Relaxed structures: Fr2PtH2

In Fr2PtH2, one Pt atom in 5 was replaced by Co, Rh or Pd. All runs used one cell of 25 atoms, in which the atoms and the lattice relaxed.

Fr2PtH2 (I4/mmm), relaxed in r2SCAN+rVV10:
{"group": "I4/mmm", "cell": {"a": 4.442, "c": 13.384}, "sites": [["Fr", "4e", 0, 0, 0.3609], ["H", "4e", 0, 0, 0.1241], ["Pt", "2a", 0, 0, 0]]}

Co substituting for Pt in Fr2PtH2 (I4/mmm), 1 in 5, spin-polarized, relaxed in r2SCAN:
{"group": "I4/m", "cell": {"a": 10.097, "c": 13.643}, "sites": [["Co", "2a", 0, 0, 0], ["Fr", "4e", 0, 0, 0.3622], ["Fr", "16i", 0.1007, 0.6984, 0.1385], ["H", "4e", 0, 0, 0.1174], ["H", "16i", 0.1021, 0.6993, 0.3781], ["Pt", "8h", 0.1027, 0.699, 0.5]]}

Co substituting for Pt in Fr2PtH2 (I4/mmm), 1 in 5, spin-polarized, relaxed in PBEsol:
{"group": "I4/m", "cell": {"a": 9.84, "c": 13.407}, "sites": [["Co", "2a", 0, 0, 0], ["Fr", "4e", 0, 0, 0.3619], ["Fr", "16i", 0.1002, 0.6995, 0.1382], ["H", "4e", 0, 0, 0.1181], ["H", "16i", 0.1008, 0.6996, 0.3758], ["Pt", "8h", 0.1016, 0.6992, 0.5]]}

Co substituting for Pt in Fr2PtH2 (I4/mmm), 1 in 5, spin-polarized, relaxed in r2SCAN+rVV10:
{"group": "I4/m", "cell": {"a": 9.923, "c": 13.412}, "sites": [["Co", "2a", 0, 0, 0], ["Fr", "4e", 0, 0, 0.3606], ["Fr", "16i", 0.1006, 0.6985, 0.14], ["H", "4e", 0, 0, 0.1191], ["H", "16i", 0.1019, 0.6993, 0.3761], ["Pt", "8h", 0.1025, 0.6991, 0.5]]}

Rh substituting for Pt in Fr2PtH2 (I4/mmm), 1 in 5, spin-polarized, relaxed in r2SCAN:
{"group": "I4/m", "cell": {"a": 10.071, "c": 13.669}, "sites": [["Fr", "4e", 0, 0, 0.3628], ["Fr", "16i", 0.0997, 0.7002, 0.1381], ["H", "4e", 0, 0, 0.1258], ["H", "16i", 0.1026, 0.6989, 0.3783], ["Pt", "8h", 0.1034, 0.6986, 0.5], ["Rh", "2a", 0, 0, 0]]}

Rh substituting for Pt in Fr2PtH2 (I4/mmm), 1 in 5, spin-polarized, relaxed in PBEsol:
{"group": "I4/m", "cell": {"a": 9.837, "c": 13.45}, "sites": [["Fr", "4e", 0, 0, 0.3628], ["Fr", "16i", 0.1, 0.6995, 0.1383], ["H", "4e", 0, 0, 0.1267], ["H", "16i", 0.1013, 0.6995, 0.3763], ["Pt", "8h", 0.1027, 0.699, 0.5], ["Rh", "2a", 0, 0, 0]]}

Rh substituting for Pt in Fr2PtH2 (I4/mmm), 1 in 5, spin-polarized, relaxed in r2SCAN+rVV10:
{"group": "I4/m", "cell": {"a": 9.886, "c": 13.487}, "sites": [["Fr", "4e", 0, 0, 0.3614], ["Fr", "16i", 0.0999, 0.7, 0.1396], ["H", "4e", 0, 0, 0.1271], ["H", "16i", 0.1021, 0.6991, 0.3769], ["Pt", "8h", 0.1029, 0.6987, 0.5], ["Rh", "2a", 0, 0, 0]]}

Pd substituting for Pt in Fr2PtH2 (I4/mmm), 1 in 5, relaxed in r2SCAN:
{"group": "I4/m", "cell": {"a": 10.123, "c": 13.632}, "sites": [["Fr", "4e", 0, 0, 0.3626], ["Fr", "16i", 0.1008, 0.6981, 0.138], ["H", "4e", 0, 0, 0.1237], ["H", "16i", 0.1017, 0.6995, 0.378], ["Pd", "2a", 0, 0, 0], ["Pt", "8h", 0.1018, 0.6993, 0.5]]}

Pd substituting for Pt in Fr2PtH2 (I4/mmm), 1 in 5, relaxed in PBEsol:
{"group": "I4/m", "cell": {"a": 9.86, "c": 13.419}, "sites": [["Fr", "4e", 0, 0, 0.3628], ["Fr", "16i", 0.1003, 0.699, 0.1379], ["H", "4e", 0, 0, 0.1254], ["H", "16i", 0.1007, 0.6997, 0.376], ["Pd", "2a", 0, 0, 0], ["Pt", "8h", 0.101, 0.6994, 0.5]]}

Pd substituting for Pt in Fr2PtH2 (I4/mmm), 1 in 5, relaxed in r2SCAN+rVV10:
{"group": "I4/m", "cell": {"a": 9.947, "c": 13.413}, "sites": [["Fr", "4e", 0, 0, 0.3612], ["Fr", "16i", 0.1007, 0.6983, 0.1395], ["H", "4e", 0, 0, 0.1256], ["H", "16i", 0.1014, 0.6996, 0.3761], ["Pd", "2a", 0, 0, 0], ["Pt", "8h", 0.1016, 0.6994, 0.5]]}
